Relaxed structures from a DFT study of these cases:
- dicarbonyl(methylcyclopentadienyl)(nitrosyl)molybdenum adsorbed on TiN(111), with a full layer of O in the places of the next N, and H on one O in three
- the reaction O-H* + Mo(MeCp)(CO)2(NO) → O-Mo(CO)2(NO)* + MeCpH (Mo(MeCp)(CO)2(NO) = dicarbonyl(methylcyclopentadienyl)(nitrosyl)molybdenum) on TiN(111), with a full layer of O in the places of the next N, and H on one O in three
- the reaction Mo(MeCp)(CO)2(NO) → Mo(MeCp)(CO)(NO)* + CO (Mo(MeCp)(CO)2(NO) = dicarbonyl(methylcyclopentadienyl)(nitrosyl)molybdenum) on TiN(111), with a full layer of O in the places of the next N, and H on one O in three

They can include metastable forms and reference structures, such as a clean host or a free molecule. Learned potentials proposed many of the starting structures, and made any amorphous part.

A slab (C8H11MoN37O27Ti48, net moment 0.9 μB), relaxed in r2SCAN+rVV10 with the first 48 atoms held:
132
Lattice="10.3475 0 0 -5.1737 8.9612 0 0 0 32.5" pbc="T T F"
O 1.725 0 6
O 6.898 0 6
O -0.862 1.494 6
O 4.312 1.494 6
O 1.725 2.987 6
O 6.898 2.987 6
O -0.862 4.481 6
O 4.312 4.481 6
O -3.449 5.974 6
O 1.725 5.974 6
O -0.862 7.468 6
O 4.312 7.468 6
Ti 3.449 0 6.95
Ti 8.623 0 6.95
Ti 0.862 1.494 6.95
Ti 6.036 1.494 6.95
Ti -1.725 2.987 6.95
Ti 3.449 2.987 6.95
Ti 0.862 4.481 6.95
Ti 6.036 4.481 6.95
Ti -1.725 5.974 6.95
Ti 3.449 5.974 6.95
Ti -4.312 7.468 6.95
Ti 0.862 7.468 6.95
N 0 0 8.17
N 5.174 0 8.17
N 2.587 1.494 8.17
N 7.761 1.494 8.17
N 0 2.987 8.17
N 5.174 2.987 8.17
N -2.587 4.481 8.17
N 2.587 4.481 8.17
N 0 5.974 8.17
N 5.174 5.974 8.17
N -2.587 7.468 8.17
N 2.587 7.468 8.17
Ti 1.725 0 9.389
Ti 6.898 0 9.389
Ti -0.862 1.494 9.389
Ti 4.312 1.494 9.389
Ti 1.725 2.987 9.389
Ti 6.898 2.987 9.389
Ti -0.862 4.481 9.389
Ti 4.312 4.481 9.389
Ti -3.449 5.974 9.389
Ti 1.725 5.974 9.389
Ti -0.862 7.468 9.389
Ti 4.312 7.468 9.389
N 8.622 -0.001 10.611
N 0.861 1.499 10.613
N 6.037 1.492 10.612
N -1.719 2.989 10.612
N 3.455 2.985 10.612
N 0.863 4.482 10.611
N 6.035 4.474 10.612
N -1.729 5.978 10.613
N 3.448 5.975 10.61
N 0.864 7.467 10.61
N 6.034 7.468 10.611
N -1.729 8.957 10.613
Ti 0.006 0.006 11.829
Ti 2.586 1.493 11.84
Ti 7.766 1.502 11.827
Ti 0.005 2.998 11.844
Ti 5.18 2.976 11.844
Ti 2.592 4.471 11.824
Ti 7.76 4.48 11.84
Ti -0.009 5.976 11.825
Ti 5.179 5.968 11.827
Ti -2.603 7.469 11.839
Ti 2.586 7.467 11.842
Ti -0.008 8.959 11.826
N 4.317 1.506 13.065
N 9.483 1.491 13.073
N 1.71 2.983 13.065
N 6.885 2.988 13.066
N -0.858 4.464 13.065
N 4.309 4.481 13.068
N -3.44 5.985 13.065
N 1.724 5.981 13.055
N -0.858 7.467 13.07
N 4.303 7.467 13.054
N -3.44 8.949 13.066
N 1.726 8.952 13.058
Ti 3.491 0.067 14.244
Ti 6.072 1.43 14.244
Ti 0.9 4.54 14.237
Ti 6.068 4.545 14.247
Ti -1.682 5.904 14.244
Ti 5.96 7.464 14.239
Ti 8.625 0.007 14.303
Ti 0.895 1.423 14.252
Ti 3.371 2.99 14.252
Ti 8.543 2.98 14.256
Ti 3.453 5.958 14.292
Ti 0.856 7.465 14.326
O 2.582 7.464 15.241
O 2.587 1.491 15.261
O 7.764 1.486 15.262
O -2.589 4.483 15.261
O 2.591 4.484 15.261
O 0 5.98 15.258
O 5.165 5.971 15.269
O -0.001 8.951 15.262
O 5.168 8.957 15.265
O 0 2.99 15.369
O 5.176 2.981 15.361
O -2.587 7.466 15.378
H 5.18 2.989 16.334
H 0.057 3.097 16.33
H -2.578 7.465 16.341
H 3.9 7.044 17.038
H 4.27 8.628 17.642
H 6.422 6.18 17.765
O 0.702 4.145 17.896
C 3.946 7.613 17.967
O 5.068 3.281 18.125
H 1.717 8.013 18.323
C 1.624 4.639 18.389
H -3.482 7.743 18.483
C 4.331 4.069 18.561
C 6.342 6.794 18.667
C 2.658 7.701 18.751
C 4.916 7.073 18.994
Mo 3.168 5.438 19.339
H -3.492 6.283 19.481
C 2.973 7.66 20.112
C 4.35 7.265 20.261
N 2.82 4.49 20.835
H 2.294 7.845 20.932
H 4.853 7.115 21.207
O 2.593 3.811 21.763

A slab (C2H3MoN37O27Ti48), relaxed in r2SCAN+rVV10 with the first 48 atoms held:
118
Lattice="10.3475 0 0 -5.1737 8.9612 0 0 0 32.5" pbc="T T F"
O 1.725 0 6
O 6.898 0 6
O -0.862 1.494 6
O 4.312 1.494 6
O 1.725 2.987 6
O 6.898 2.987 6
O -0.862 4.481 6
O 4.312 4.481 6
O -3.449 5.974 6
O 1.725 5.974 6
O -0.862 7.468 6
O 4.312 7.468 6
Ti 3.449 0 6.95
Ti 8.623 0 6.95
Ti 0.862 1.494 6.95
Ti 6.036 1.494 6.95
Ti -1.725 2.987 6.95
Ti 3.449 2.987 6.95
Ti 0.862 4.481 6.95
Ti 6.036 4.481 6.95
Ti -1.725 5.974 6.95
Ti 3.449 5.974 6.95
Ti -4.312 7.468 6.95
Ti 0.862 7.468 6.95
N 0 0 8.17
N 5.174 0 8.17
N 2.587 1.494 8.17
N 7.761 1.494 8.17
N 0 2.987 8.17
N 5.174 2.987 8.17
N -2.587 4.481 8.17
N 2.587 4.481 8.17
N 0 5.974 8.17
N 5.174 5.974 8.17
N -2.587 7.468 8.17
N 2.587 7.468 8.17
Ti 1.725 0 9.389
Ti 6.898 0 9.389
Ti -0.862 1.494 9.389
Ti 4.312 1.494 9.389
Ti 1.725 2.987 9.389
Ti 6.898 2.987 9.389
Ti -0.862 4.481 9.389
Ti 4.312 4.481 9.389
Ti -3.449 5.974 9.389
Ti 1.725 5.974 9.389
Ti -0.862 7.468 9.389
Ti 4.312 7.468 9.389
N 8.623 0.001 10.607
N 0.86 1.499 10.617
N 6.036 1.493 10.617
N -1.719 2.989 10.62
N 3.457 2.98 10.609
N 0.858 4.479 10.609
N 6.038 4.47 10.609
N -1.729 5.979 10.618
N 3.448 5.975 10.603
N -4.308 7.47 10.61
N 0.86 7.468 10.608
N -1.73 8.957 10.62
Ti 0.004 0.004 11.836
Ti 7.768 1.49 11.836
Ti 2.588 4.462 11.813
Ti 7.752 4.483 11.849
Ti -0.008 5.972 11.836
Ti 5.186 5.963 11.815
Ti 2.58 7.478 11.83
Ti -0.003 8.951 11.836
Ti 2.586 1.503 11.851
Ti 0.011 3.004 11.856
Ti 5.177 2.982 11.855
Ti -2.607 7.469 11.855
N 4.326 4.453 13.042
N 1.699 5.984 13.024
N 4.314 7.496 13.023
N 4.314 1.506 13.076
N 9.484 1.49 13.082
N 1.71 2.985 13.078
N 6.883 2.989 13.076
N -0.859 4.465 13.076
N -3.442 5.984 13.077
N -0.862 7.466 13.082
N -3.441 8.95 13.077
N 1.731 8.947 13.071
Ti 3.457 5.968 14.08
Ti 6.073 1.428 14.249
Ti 0.905 4.541 14.241
Ti 5.957 7.457 14.244
Ti 8.616 0.002 14.322
Ti 3.489 0.07 14.26
Ti 0.888 1.408 14.264
Ti 3.37 3 14.257
Ti 8.54 2.983 14.258
Ti 6.062 4.555 14.261
Ti -1.666 5.908 14.264
Ti 0.856 7.476 14.317
O 2.587 1.501 15.266
O 7.767 1.484 15.265
O 7.75 4.482 15.264
O 2.63 4.569 15.333
O 0.017 5.974 15.27
O 5.078 5.973 15.317
O 2.626 7.387 15.306
O 0.001 8.949 15.265
O 5.16 8.944 15.271
O 0.002 2.992 15.389
O 5.176 2.981 15.386
O -2.595 7.465 15.389
H 5.2 2.938 16.351
H -0.012 2.994 16.353
H -2.594 7.474 16.353
Mo 3.407 5.969 16.894
C 4.132 4.498 17.96
C 1.759 5.904 17.982
N 4.128 7.171 18.023
O 4.579 3.597 18.528
O 0.804 5.856 18.617
O 4.614 7.954 18.74

A slab (C7H11MoN37O26Ti48), relaxed in r2SCAN+rVV10 with the first 48 atoms held:
130
Lattice="10.3475 0 0 -5.1737 8.9612 0 0 0 32.5" pbc="T T F"
O 1.725 0 6
O 6.898 0 6
O -0.862 1.494 6
O 4.311 1.494 6
O 1.725 2.987 6
O 6.898 2.987 6
O -0.862 4.481 6
O 4.311 4.481 6
O -3.449 5.974 6
O 1.725 5.974 6
O -0.862 7.468 6
O 4.312 7.468 6
Ti 3.449 0 6.95
Ti 8.623 0 6.95
Ti 0.862 1.494 6.95
Ti 6.036 1.494 6.95
Ti -1.725 2.987 6.95
Ti 3.449 2.987 6.95
Ti 0.862 4.481 6.95
Ti 6.036 4.481 6.95
Ti -1.725 5.974 6.95
Ti 3.449 5.974 6.95
Ti -4.311 7.468 6.95
Ti 0.862 7.468 6.95
N 0 0 8.17
N 5.174 0 8.17
N 2.587 1.494 8.17
N 7.761 1.494 8.17
N 0 2.987 8.17
N 5.174 2.987 8.17
N -2.587 4.481 8.17
N 2.587 4.481 8.17
N 0 5.974 8.17
N 5.174 5.974 8.17
N -2.587 7.468 8.17
N 2.587 7.468 8.17
Ti 1.725 0 9.389
Ti 6.898 0 9.389
Ti -0.862 1.494 9.389
Ti 4.311 1.494 9.389
Ti 1.725 2.987 9.389
Ti 6.898 2.987 9.389
Ti -0.862 4.481 9.389
Ti 4.311 4.481 9.389
Ti -3.449 5.974 9.389
Ti 1.725 5.974 9.389
Ti -0.862 7.468 9.389
Ti 4.312 7.468 9.389
N 0.861 1.498 10.612
N 6.035 1.497 10.612
N -1.72 2.985 10.613
N 3.454 2.987 10.612
N 0.859 4.475 10.613
N 6.033 4.477 10.611
N -1.727 5.975 10.613
N 3.445 5.978 10.612
N -4.309 7.469 10.612
N 0.865 7.465 10.612
N -1.726 8.958 10.611
N 3.446 8.958 10.612
Ti 5.179 0 11.834
Ti 10.343 0.002 11.834
Ti 2.585 1.494 11.83
Ti 7.757 1.492 11.833
Ti 5.177 2.986 11.85
Ti 2.586 4.479 11.836
Ti 7.76 4.473 11.836
Ti -0.002 5.971 11.834
Ti 5.17 5.973 11.827
Ti -2.586 7.468 11.842
Ti -0.003 2.985 11.857
Ti 2.585 7.471 11.852
N -0.859 1.503 13.069
N 4.314 1.504 13.063
N 1.712 2.985 13.071
N 6.887 2.986 13.066
N -0.855 4.469 13.071
N 4.316 4.471 13.066
N -3.444 5.986 13.063
N 1.728 5.981 13.07
N -0.875 7.463 13.064
N 4.298 7.464 13.064
N -3.443 8.949 13.063
N 1.731 8.95 13.066
Ti 3.49 0.061 14.243
Ti 8.658 0.056 14.237
Ti 6.07 1.433 14.231
Ti 8.552 2.991 14.245
Ti 6.071 4.55 14.241
Ti 0.784 7.463 14.246
Ti 5.954 7.467 14.248
Ti 0.909 1.423 14.253
Ti 3.369 2.986 14.253
Ti 0.902 4.545 14.267
Ti -1.686 5.901 14.259
Ti 3.487 5.906 14.255
O 7.745 4.487 15.25
O -5.171 8.958 15.239
O -0.002 8.95 15.25
O 2.596 1.486 15.264
O 2.591 4.479 15.266
O -0.002 5.975 15.265
O 5.174 5.973 15.26
O 7.74 1.485 15.371
O 0.007 2.974 15.366
O 5.181 2.994 15.377
O -2.592 7.467 15.38
O 2.588 7.473 15.379
H -0.133 2.894 16.324
H 5.249 3.015 16.34
H -2.624 7.471 16.344
H 2.606 7.573 16.342
H 4.771 1.038 17.243
Mo 7.905 1.525 17.597
N 9.553 0.853 17.826
C -1.805 3.352 17.831
C 5.536 1.036 18.004
H 1.012 7.865 17.969
O 0.219 0.361 18.196
O -1.483 4.409 18.195
C 1.151 8.866 18.349
C 5.919 2.122 18.813
H 5.485 3.113 18.806
C 7.207 0.321 19.397
C 6.972 1.696 19.695
H 2.752 8.655 19.905
H 7.654 3.534 20.566
C 7.552 2.48 20.824
H 8.537 2.102 21.095
H 6.909 2.41 21.707

A slab (C7H11MoN37O26Ti48), relaxed in r2SCAN+rVV10 with the first 48 atoms held:
130
Lattice="10.3475 0 0 -5.1737 8.9612 0 0 0 32.5" pbc="T T F"
O 1.725 0 6
O 6.898 0 6
O -0.862 1.494 6
O 4.312 1.494 6
O 1.725 2.987 6
O 6.898 2.987 6
O -0.862 4.481 6
O 4.312 4.481 6
O -3.449 5.974 6
O 1.725 5.974 6
O -0.862 7.468 6
O 4.312 7.468 6
Ti 3.449 0 6.95
Ti 8.623 0 6.95
Ti 0.862 1.494 6.95
Ti 6.036 1.494 6.95
Ti -1.725 2.987 6.95
Ti 3.449 2.987 6.95
Ti 0.862 4.481 6.95
Ti 6.036 4.481 6.95
Ti -1.725 5.974 6.95
Ti 3.449 5.974 6.95
Ti -4.312 7.468 6.95
Ti 0.862 7.468 6.95
N 0 0 8.169
N 5.174 0 8.169
N 2.587 1.494 8.169
N 7.761 1.494 8.169
N 0 2.987 8.169
N 5.174 2.987 8.169
N -2.587 4.481 8.169
N 2.587 4.481 8.169
N 0 5.974 8.169
N 5.174 5.974 8.169
N -2.587 7.468 8.169
N 2.587 7.468 8.169
Ti 1.725 0 9.389
Ti 6.898 0 9.389
Ti -0.862 1.494 9.389
Ti 4.312 1.494 9.389
Ti 1.725 2.987 9.389
Ti 6.898 2.987 9.389
Ti -0.862 4.481 9.389
Ti 4.312 4.481 9.389
Ti -3.449 5.974 9.389
Ti 1.725 5.974 9.389
Ti -0.862 7.468 9.389
Ti 4.312 7.468 9.389
N 0.86 1.495 10.613
N 6.036 1.496 10.613
N -1.721 2.984 10.613
N 3.455 2.985 10.61
N 0.86 4.475 10.612
N 6.033 4.477 10.61
N -1.728 5.977 10.611
N 3.446 5.98 10.612
N -4.31 7.47 10.613
N 0.868 7.466 10.611
N -1.724 8.957 10.613
N 3.446 8.958 10.614
Ti 10.341 0.001 11.841
Ti 2.584 1.491 11.829
Ti 7.759 1.491 11.838
Ti 2.589 4.475 11.827
Ti 7.761 4.475 11.83
Ti -0.004 5.974 11.826
Ti 5.173 5.972 11.829
Ti -2.588 7.47 11.845
Ti 0.009 8.959 11.838
Ti -0.002 2.986 11.851
Ti 5.178 2.986 11.85
Ti 2.587 7.475 11.86
N -0.861 1.496 13.076
N 4.314 1.503 13.063
N 1.712 2.985 13.067
N 6.887 2.985 13.063
N -0.853 4.474 13.06
N 4.317 4.466 13.062
N -3.445 5.987 13.062
N 1.728 5.981 13.061
N -0.874 7.468 13.064
N 4.299 7.468 13.071
N -3.444 8.949 13.069
N 1.735 8.95 13.075
Ti 6.066 1.429 14.235
Ti 8.555 2.995 14.231
Ti 6.073 4.546 14.232
Ti -1.684 5.907 14.243
Ti 3.492 5.908 14.248
Ti 3.492 0.068 14.25
Ti 8.649 0.054 14.271
Ti 0.903 1.423 14.253
Ti 3.368 2.989 14.253
Ti 0.904 4.551 14.253
Ti 0.787 7.471 14.253
Ti 5.95 7.47 14.256
O 0.002 0.001 15.263
O 2.59 1.491 15.26
O -2.584 4.488 15.251
O 2.586 4.478 15.258
O -0.004 5.971 15.261
O 5.18 5.966 15.264
O -0.001 8.958 15.263
O 7.75 1.544 15.381
O 0.002 2.993 15.361
O 5.171 2.979 15.359
O 2.576 7.426 15.352
O -2.588 7.469 15.381
H -0.053 2.918 16.325
H 5.245 2.885 16.32
H 2.496 7.322 16.329
H -2.591 7.503 16.344
H 6.471 4.551 17.24
H -1.183 5.122 17.462
Mo 7.775 1.602 17.633
C -0.658 1.364 17.847
N 2.376 8.813 17.805
C 6.726 3.838 18.011
O 2.243 7.632 18.004
O 0.448 1.258 18.194
H 4.829 2.668 18.301
C 5.877 2.823 18.525
C -1.233 4.744 18.484
C 7.977 3.788 18.663
H -0.275 4.278 18.723
H -1.346 5.603 19.153
C 6.621 2.121 19.523
C 7.91 2.714 19.619
H 6.255 1.302 20.124
H 8.681 2.461 20.331

A slab (C8H11MoN37O27Ti48), relaxed in r2SCAN+rVV10 with the first 48 atoms held:
132
Lattice="10.3475 0 0 -5.1737 8.9612 0 0 0 32.5" pbc="T T F"
O 1.725 0 6
O 6.898 0 6
O -0.862 1.494 6
O 4.312 1.494 6
O 1.725 2.987 6
O 6.898 2.987 6
O -0.862 4.481 6
O 4.312 4.481 6
O -3.449 5.974 6
O 1.725 5.974 6
O -0.862 7.468 6
O 4.312 7.468 6
Ti 3.449 0 6.95
Ti 8.623 0 6.95
Ti 0.862 1.494 6.95
Ti 6.036 1.494 6.95
Ti -1.725 2.987 6.95
Ti 3.449 2.987 6.95
Ti 0.862 4.481 6.95
Ti 6.036 4.481 6.95
Ti -1.725 5.974 6.95
Ti 3.449 5.974 6.95
Ti -4.312 7.468 6.95
Ti 0.862 7.468 6.95
N 0 0 8.17
N 5.174 0 8.17
N 2.587 1.494 8.17
N 7.761 1.494 8.17
N 0 2.987 8.17
N 5.174 2.987 8.17
N -2.587 4.481 8.17
N 2.587 4.481 8.17
N 0 5.974 8.17
N 5.174 5.974 8.17
N -2.587 7.468 8.17
N 2.587 7.468 8.17
Ti 1.725 0 9.389
Ti 6.898 0 9.389
Ti -0.862 1.494 9.389
Ti 4.312 1.494 9.389
Ti 1.725 2.987 9.389
Ti 6.898 2.987 9.389
Ti -0.862 4.481 9.389
Ti 4.312 4.481 9.389
Ti -3.449 5.974 9.389
Ti 1.725 5.974 9.389
Ti -0.862 7.468 9.389
Ti 4.312 7.468 9.389
N 0.859 1.498 10.613
N 6.034 1.497 10.612
N -1.721 2.987 10.614
N 3.454 2.987 10.612
N 0.859 4.476 10.613
N 6.035 4.476 10.612
N -1.727 5.977 10.613
N 3.447 5.977 10.613
N -4.307 7.467 10.612
N 0.866 7.466 10.612
N -1.727 8.957 10.611
N 3.446 8.957 10.611
Ti 2.585 1.493 11.83
Ti 7.759 1.49 11.834
Ti -2.586 4.48 11.837
Ti 2.586 4.478 11.834
Ti -0.002 5.973 11.836
Ti 5.175 5.972 11.832
Ti -2.586 7.469 11.85
Ti 2.587 7.467 11.849
Ti -0.001 8.958 11.831
Ti 5.172 8.96 11.829
Ti -0.001 2.988 11.853
Ti 5.174 2.987 11.852
N -0.858 1.503 13.067
N 4.317 1.503 13.063
N 1.711 2.987 13.068
N 6.887 2.987 13.069
N -0.857 4.469 13.073
N 4.318 4.468 13.066
N -3.444 5.982 13.068
N 1.729 5.98 13.067
N -0.876 7.466 13.066
N 4.297 7.466 13.064
N -3.444 8.95 13.062
N 1.732 8.95 13.066
Ti 3.491 0.069 14.243
Ti 0.904 1.423 14.244
Ti 6.074 1.425 14.249
Ti -1.69 5.903 14.249
Ti 3.489 5.9 14.246
Ti 0.785 7.472 14.237
Ti 5.953 7.464 14.242
Ti 8.665 0.069 14.25
Ti 3.371 2.985 14.251
Ti 8.54 2.986 14.257
Ti 0.901 4.548 14.258
Ti 6.072 4.546 14.258
O 2.587 1.489 15.267
O 7.759 1.486 15.271
O 2.586 4.478 15.27
O 7.758 4.48 15.273
O 0 5.978 15.272
O 5.172 5.974 15.27
O -0.001 8.956 15.277
O 5.173 8.954 15.261
O 0 2.978 15.38
O 5.171 2.984 15.362
O -2.599 7.483 15.378
O 2.589 7.463 15.378
H 0.021 2.895 16.341
H 5.156 2.935 16.334
H 2.604 7.451 16.341
H -2.628 7.597 16.336
H -0.675 7.048 17.064
H 1.492 8.668 17.796
O 0.772 1.35 17.868
O 5.049 2.55 18.097
C -0.876 7.188 18.117
C 1.746 0.902 18.283
H -2.956 6.418 18.384
N 4.356 1.664 18.462
H 2.115 7.222 18.628
C 1.471 8.102 18.731
C -2.06 6.838 18.819
Mo 3.445 0.247 19.1
C 0.077 7.675 19.06
H 1.895 8.73 19.515
C -1.856 7.106 20.193
C -0.53 7.623 20.344
C 2.91 1.242 20.715
H -2.565 6.935 20.988
H -0.06 7.899 21.276
O 2.643 1.799 21.685
